Relaxed structures from a DFT study of these cases:
- the sublimation Cu4(hmds)4(s) → Cu4(hmds)4(g); molecular crystal, 2 formula units per primitive cell
- the sublimation 1/4 Cu4(hmds)4(s) → CuC6H18NSi2(g); molecular crystal, 2 formula units per primitive cell
- solid Cu4(hmds)4; molecular crystal, 2 formula units per primitive cell
- gaseous Cu4(hmds)4; 2 formula units per primitive cell
- gaseous CuC6H18NSi2, the monomer of Cu4(hmds)4; 2 formula units per primitive cell

They can include metastable forms, forms that only their symmetry keeps from distorting, and reference structures, such as a clean host or a free molecule. Many lattices were held, and may come from another functional.

The crystal (CuC6H18NSi2), relaxed in rev-vdW-DF2 with the lattice free:
{"group": "P2/c", "cell": {"a": 9.164, "b": 13.243, "c": 19.898, "beta": 116.72}, "sites": [["C", "4g", 0.0233, 0.431, 0.3843], ["C", "4g", 0.025, 0.1355, 0.1601], ["C", "4g", 0.0277, 0.2774, 0.5506], ["C", "4g", 0.2089, 0.0556, 0.668], ["C", "4g", 0.2175, 0.1031, 0.009], ["C", "4g", 0.2265, 0.3693, 0.2756], ["C", "4g", 0.2776, 0.4411, 0.7077], ["C", "4g", 0.3161, 0.0752, 0.3077], ["C", "4g", 0.3241, 0.3203, 0.0548], ["C", "4g", 0.4296, 0.1608, 0.5128], ["C", "4g", 0.4582, 0.2212, 0.826], ["C", "4g", 0.473, 0.3844, 0.5561], ["Cu", "4g", 0.1132, 0.1481, 0.8207], ["Cu", "4g", 0.1132, 0.3476, 0.8211], ["H", "4g", 0.022, 0.1915, 0.3136], ["H", "4g", 0.0417, 0.36, 0.5562], ["H", "4g", 0.0507, 0.3951, 0.0913], ["H", "4g", 0.0569, 0.2542, 0.5047], ["H", "4g", 0.0782, 0.1103, 0.3926], ["H", "4g", 0.0922, 0.4934, 0.422], ["H", "4g", 0.1125, 0.1753, 0.1453], ["H", "4g", 0.1129, 0.375, 0.3852], ["H", "4g", 0.1149, 0.0672, 0.6097], ["H", "4g", 0.1188, 0.2426, 0.6028], ["H", "4g", 0.1464, 0.3115, 0.2811], ["H", "4g", 0.1556, 0.0909, 0.0448], ["H", "4g", 0.1678, 0.0479, 0.9626], ["H", "4g", 0.2322, 0.3674, 0.6812], ["H", "4g", 0.2514, 0.1299, 0.694], ["H", "4g", 0.2821, 0.1318, 0.3386], ["H", "4g", 0.2914, 0.3093, 0.1015], ["H", "4g", 0.3012, 0.3319, 0.252], ["H", "4g", 0.3075, 0.1599, 0.5112], ["H", "4g", 0.3084, 0.4012, 0.0399], ["H", "4g", 0.3106, 0.3959, 0.3325], ["H", "4g", 0.3135, 0.0178, 0.6652], ["H", "4g", 0.328, 0.4808, 0.6739], ["H", "4g", 0.3449, 0.3856, 0.547], ["H", "4g", 0.3479, 0.0852, 0.0431], ["H", "4g", 0.3612, 0.2557, 0.7754], ["H", "4g", 0.379, 0.428, 0.764], ["H", "4g", 0.3829, 0.0143, 0.3475], ["H", "4g", 0.4012, 0.1117, 0.2897], ["H", "4g", 0.4132, 0.1792, 0.4559], ["H", "4g", 0.4241, 0.2492, 0.669], ["H", "4g", 0.4547, 0.3017, 0.0769], ["H", "4g", 0.4553, 0.139, 0.8172], ["H", "4g", 0.4585, 0.4413, 0.9005], ["H", "4g", 0.4743, 0.4085, 0.5034], ["H", "4g", 0.4795, 0.0836, 0.5265], ["N", "2e", 0, 0.0432, 0.75], ["N", "2e", 0, 0.4518, 0.75], ["N", "4g", 0.231, 0.248, 0.8954], ["Si", "4g", 0.1142, 0.4792, 0.2132], ["Si", "4g", 0.1324, 0.0251, 0.223], ["Si", "4g", 0.1872, 0.2374, 0.9735], ["Si", "4g", 0.4391, 0.2541, 0.9132]]}

A free molecule (24 C, 4 Cu, 72 H, 4 N and 8 Si atoms), relaxed in rev-vdW-DF2:
112
pbc="F F F"
H -4.747 -0.778 -2.474
H -4.272 -0.439 -4.158
H -4.565 -2.11 -3.636
H -1.819 -3.004 -4.66
H -1.455 -1.34 -5.174
H -0.333 -2.199 -4.1
H -2.624 -3.736 -2.028
H -1.42 -2.911 -1.016
H -3.157 -2.596 -0.774
H -2.017 2.413 -5.349
H -0.898 1.038 -5.232
H -2.657 0.758 -5.301
H -1.019 3.904 -2.946
H -0.446 2.997 -1.531
H 0.3 2.727 -3.127
H -3.793 3.263 -3.003
H -4.447 1.612 -2.883
H -3.735 2.386 -1.453
H 3.203 3.22 -2.078
H 1.742 2.624 -1.265
H 3.335 2.437 -0.49
H 5.452 1.321 -2.653
H 5.265 0.317 -1.198
H 5.256 -0.436 -2.813
H 3.122 1.845 -4.571
H 2.856 0.095 -4.746
H 1.513 1.149 -4.26
H 0.744 -3.261 -0.577
H 0.471 -3.413 -2.332
H 1.649 -4.464 -1.518
H 4.354 -3.761 -0.971
H 5.007 -2.11 -1.082
H 3.906 -2.538 0.243
H 3.315 -3.568 -3.846
H 2.254 -2.244 -4.375
H 3.973 -1.929 -4.027
H -1.801 4.471 1.311
H -0.67 3.258 0.678
H -2.254 3.495 -0.103
H -2.119 3.659 4.021
H -2.475 1.993 4.537
H -0.867 2.398 3.906
H -4.551 3.624 2.159
H -4.777 2.36 0.931
H -4.975 1.975 2.659
H -3.051 -3.227 2.286
H -1.816 -2.621 1.165
H -1.552 -2.519 2.924
H -4.217 -1.378 4.339
H -2.742 -0.433 4.642
H -4.254 0.39 4.181
H -5.357 -1.743 1.52
H -5.387 0.022 1.29
H -4.552 -1.009 0.111
H 3.663 -2.835 4.129
H 4.259 -1.899 2.741
H 3.991 -1.1 4.311
H 1.222 -3.956 2.795
H 0.348 -2.972 1.604
H 2.076 -3.336 1.366
H 0.816 -2.5 5.209
H -0.313 -1.348 4.454
H 1.075 -0.748 5.383
H 4.797 2.241 2.453
H 4.828 0.476 2.675
H 4.382 1.161 1.099
H 2.919 2.532 4.856
H 1.386 1.639 4.965
H 2.937 0.781 5.147
H 2.421 3.788 2.178
H 1.518 2.886 0.944
H 0.782 3.205 2.535
C -4.142 -1.141 -3.321
C -1.4 -2.04 -4.327
C -2.381 -2.78 -1.532
C -1.876 1.418 -4.895
C -0.651 2.919 -2.607
C -3.634 2.271 -2.545
C 2.802 2.405 -1.452
C 4.927 0.443 -2.239
C 2.595 0.976 -4.142
C 1.237 -3.44 -1.542
C 4.11 -2.695 -0.828
C 3.089 -2.497 -3.702
C -1.733 3.463 0.866
C -1.944 2.595 3.785
C -4.38 2.557 1.94
C -2.307 -2.428 2.128
C -3.636 -0.502 4.001
C -4.762 -0.877 1.185
C 3.595 -1.858 3.62
C 1.311 -3.088 2.118
C 0.749 -1.532 4.684
C 4.285 1.3 2.188
C 2.423 1.582 4.595
C 1.721 2.949 2.022
N -1.598 0.074 -2.181
N 2.129 -0.546 -1.578
N -2.129 0.546 1.578
N 1.598 -0.074 2.181
Si -2.343 -1.41 -2.819
Si -1.933 1.607 -3.017
Si 3.069 0.764 -2.328
Si 2.626 -2.223 -1.893
Si -2.525 2.219 2.03
Si -3.17 -0.759 2.191
Si 1.799 -1.573 3.117
Si 2.476 1.376 2.72
Cu 0.259 -0.23 -1.835
Cu -1.819 0.302 -0.295
Cu 1.819 -0.302 0.295
Cu -0.259 0.23 1.835

A free molecule (24 C, 4 Cu, 72 H, 4 N and 8 Si atoms), relaxed in rev-vdW-DF2:
112
pbc="F F F"
H 4.259 2.484 2.242
H 3.653 2.67 3.907
H 4.893 1.453 3.543
H 3.217 -0.777 4.807
H 1.923 0.388 5.174
H 1.551 -1.086 4.256
H 4.085 -0.097 0.823
H 4.337 -1.171 2.215
H 2.888 -1.36 1.207
H 0.133 3.736 4.946
H 0.058 1.962 5.034
H 1.635 2.793 5.024
H -1.532 4.05 2.459
H -1.436 2.81 1.192
H -1.889 2.355 2.854
H 1.072 5.195 2.42
H 2.585 4.258 2.433
H 1.572 4.281 0.976
H -3.611 0.124 4.583
H -2.345 -1.088 4.892
H -1.907 0.496 4.221
H -4.514 0.879 1.986
H -2.987 1.197 1.138
H -4.14 0.006 0.485
H -5.162 -1.9 2.888
H -4.417 -2.746 1.514
H -3.95 -3.163 3.182
H 1.345 -4.36 1.995
H 1.348 -2.956 0.908
H 1.658 -2.738 2.649
H -1.623 -4.366 0.24
H -1.24 -5.473 1.581
H -2.754 -4.538 1.597
H -0.523 -4.383 4.354
H -0.466 -2.639 4.692
H -2.031 -3.451 4.435
H -1.193 4.499 -1.851
H -1.399 2.936 -1.035
H -0.262 4.142 -0.381
H -0.451 3.704 -4.487
H 0.825 2.521 -4.857
H -0.713 1.973 -4.159
H 1.52 5.333 -2.802
H 2.442 4.607 -1.467
H 2.844 4.206 -3.156
H 4.381 -1.036 -2.13
H 3.007 -1.147 -1.011
H 2.764 -1.429 -2.753
H 4.234 0.885 -4.441
H 2.489 0.733 -4.74
H 3.213 2.337 -4.463
H 5.349 1.601 -1.678
H 4.327 3.056 -1.634
H 4.255 1.886 -0.302
H 1.068 -1.383 -4.318
H 0.845 -3.051 -4.903
H -0.403 -1.82 -5.21
H -2.284 -4.346 -2.288
H -2.547 -3.712 -3.933
H -1.25 -4.886 -3.629
H 1.369 -4.207 -2.35
H 0.317 -4.051 -0.927
H 1.497 -2.773 -1.311
H -5.181 -1.322 -2.323
H -4.158 -2.776 -2.396
H -4.204 -1.801 -0.913
H -3.844 -0.238 -4.859
H -2.081 -0.056 -4.986
H -2.816 -1.679 -4.996
H -4.194 1.346 -2.324
H -2.919 1.293 -1.09
H -2.533 1.812 -2.75
C 3.979 1.936 3.156
C 2.308 -0.298 4.405
C 3.571 -0.619 1.644
C 0.619 2.807 4.602
C -1.236 3.007 2.254
C 1.544 4.258 2.077
C -2.669 -0.3 4.196
C -3.699 0.406 1.41
C -4.217 -2.331 2.515
C 1.061 -3.297 1.912
C -1.687 -4.496 1.332
C -0.984 -3.412 4.102
C -0.659 3.7 -1.307
C 0.037 2.78 -4.134
C 2.014 4.407 -2.463
C 3.305 -0.818 -2.015
C 3.245 1.282 -4.155
C 4.354 1.983 -1.395
C 0.323 -2.182 -4.467
C -1.776 -4.012 -3.208
C 0.787 -3.488 -1.747
C -4.211 -1.746 -2.014
C -2.88 -0.676 -4.549
C -3.13 1.107 -2.151
N 1.226 1.257 2.057
N -1.386 -1.522 1.755
N 1.393 1.515 -1.755
N -1.233 -1.25 -2.057
Si 2.705 0.593 2.79
Si 0.571 2.773 2.715
Si -2.924 -0.957 2.446
Si -0.779 -3.119 2.249
Si 0.722 3.033 -2.394
Si 3.01 1.016 -2.302
Si -0.502 -2.669 -2.842
Si -2.802 -0.671 -2.663
Cu -0.078 -0.129 1.859
Cu 1.279 1.353 0.148
Cu -1.279 -1.353 -0.148
Cu 0.078 0.129 -1.859

A free molecule (6 C, 1 Cu, 18 H, 1 N and 2 Si atoms), relaxed in rev-vdW-DF2:
28
pbc="F F F"
H 1.962 -3.144 -1.561
H 3.007 -1.723 -1.345
H 2.383 -2.592 0.081
H -1.019 -3.024 -0.966
H -0.672 -2.552 0.717
H -1.791 -1.582 -0.273
H 0.084 -1.469 -3.348
H -0.654 0.03 -2.732
H 1.085 -0.017 -3.096
H 1.351 2.571 2.28
H 0.93 3.388 0.747
H -0.199 3.427 2.123
H -1.713 0.961 3.014
H -1.551 -0.598 2.17
H -0.208 0.016 3.16
H -2.448 2.324 0.355
H -1.344 2.265 -1.044
H -2.252 0.814 -0.561
Cu 2.553 0.839 0.134
N 0.862 0.214 0.14
C 2.129 -2.252 -0.935
C -0.856 -2.163 -0.297
C 0.246 -0.603 -2.686
C 0.526 2.794 1.583
C -1.009 0.313 2.464
C -1.714 1.695 -0.177
Si 0.607 -1.142 -0.916
Si -0.294 1.211 0.969

A free molecule (6 C, 1 Cu, 18 H, 1 N and 2 Si atoms), relaxed in rev-vdW-DF2:
28
pbc="F F F"
H -3.416 1.555 1.474
H -2.714 2.512 0.151
H -3.443 0.918 -0.189
H -2.054 -0.987 2.49
H -2.081 -1.673 0.845
H -0.555 -1.601 1.759
H -0.043 2.693 1.741
H -0.812 1.76 3.052
H 0.737 1.22 2.359
H 1.404 0.339 -3.42
H 2.378 1.301 -2.277
H 2.912 -0.33 -2.761
H 1.398 -2.831 -1.816
H -0.007 -2.693 -0.73
H -0.141 -2.169 -2.424
H 2.641 0.399 0.691
H 1.764 -1.032 1.289
H 3.108 -1.233 0.145
Cu -0.946 1.51 -2.024
N -0.279 0.548 -0.655
C -2.839 1.486 0.536
C -1.491 -1.06 1.545
C -0.236 1.675 2.115
C 2.029 0.283 -2.513
C 0.534 -2.198 -1.553
C 2.25 -0.591 0.405
Si -1.171 0.658 0.832
Si 1.075 -0.459 -1.067
